Relaxed point defects in Cu3SbS4 (I-42m)

Each is one defect in a periodic cell, named by the atoms that it adds and removes. Nearby atoms may have rearranged, and its site needn't be the most stable one. Unless it was free, the lattice is the bulk crystal's, which may come from another functional.

One Cu vacancy (Cu17S24Sb6), relaxed in r2SCAN:
47
Lattice="2.6864 -8.0592 -5.3676 2.6864 8.0592 -5.3676 8.0592 -2.6864 5.3676" pbc="T T T"
Cu 5.359 -2.683 -8.073
S 3.986 -3.976 -6.772
S 6.784 -1.402 -6.801
S 3.968 1.406 -6.793
Cu 2.688 -2.694 -5.369
Cu 8.065 -2.678 -5.38
Sb 5.376 -0.002 -5.385
Cu 2.686 2.686 -5.369
Cu 8.061 2.691 -5.357
Sb 5.353 -5.392 -5.326
S 3.977 -6.769 -3.975
S 6.786 -3.959 -3.962
S 12.141 -3.982 -3.971
S 3.969 -1.396 -3.959
S 9.351 -1.387 -3.969
S 6.771 1.405 -3.954
S 3.98 3.975 -3.967
Cu 5.373 -8.036 -2.711
Cu 2.705 -5.377 -2.708
Cu 8.062 -5.372 -2.681
Cu 5.368 -2.687 -2.686
Cu 10.753 -2.703 -2.711
Cu 2.676 -0.02 -2.663
Cu 8.061 0.007 -2.686
Cu 5.373 2.693 -2.678
Cu 10.761 2.687 -2.664
S 9.456 -9.459 -1.395
S 6.652 -6.653 -1.405
S 4.09 -4.094 -1.407
S 9.466 -4.082 -1.41
S 1.285 -1.291 -1.398
S 6.656 -1.282 -1.412
S 4.079 1.294 -1.407
S 9.451 1.29 -1.401
S 6.665 4.085 -1.408
Sb 8.087 -8.076 -0.041
Sb 2.664 -2.662 -0.041
Sb 8.055 -2.689 0.013
Cu 5.364 0.003 -0.003
Sb 8.073 2.706 0.041
S 9.452 -6.66 1.406
S 6.652 -4.091 1.431
S 4.082 -1.296 1.401
S 9.463 -1.281 1.421
S 6.652 1.274 1.413
Cu 5.376 -2.664 2.7
Cu 8.043 -0.006 2.709
